Relaxed crystal structures

Al3O3N (R-3m), relaxed in HSE06:
{"group": "R-3m", "cell": {"a": 5.609, "c": 13.938}, "sites": [["Al", "3a", 0, 0, 0], ["Al", "6c", 0, 0, 0.3675], ["Al", "9d", 0.5, 0, 0.5], ["O", "18h", 0.1579, 0.8421, 0.0826], ["N", "6c", 0, 0, 0.2375]]}

TlAlO2 (P213), relaxed in HSE06:
{"group": "P2_13", "cell": {"a": 7.957}, "sites": [["Tl", "4a", 0.5406, 0.5406, 0.5406], ["Tl", "4a", 0.7895, 0.7895, 0.7895], ["Al", "4a", 0.2682, 0.2682, 0.2682], ["Al", "4a", 1.0151, 1.0151, 1.0151], ["O", "4a", 0.1414, 0.1414, 0.1414], ["O", "12b", 0.6353, 0.6459, 0.076]]}

Al5Hf3O9N3 (I213), relaxed in HSE06:
{"group": "I2_13", "cell": {"a": 11.774}, "sites": [["Hf", "12b", 0.1135, 0, 0.25], ["Hf", "12b", 0.6212, 0, 0.25], ["Al", "8a", 0.0114, 0.0114, 0.0114], ["Al", "8a", 0.2499, 0.2499, 0.2499], ["Al", "12b", 0.3716, 0, 0.25], ["Al", "12b", 0.8745, 0, 0.25], ["N", "24c", -0.031, 0.0686, 0.1549], ["O", "24c", 0.0265, -0.0589, -0.1533], ["O", "24c", 0.7943, 0.2218, 0.1035], ["O", "24c", 0.1905, 0.7691, 0.905]]}
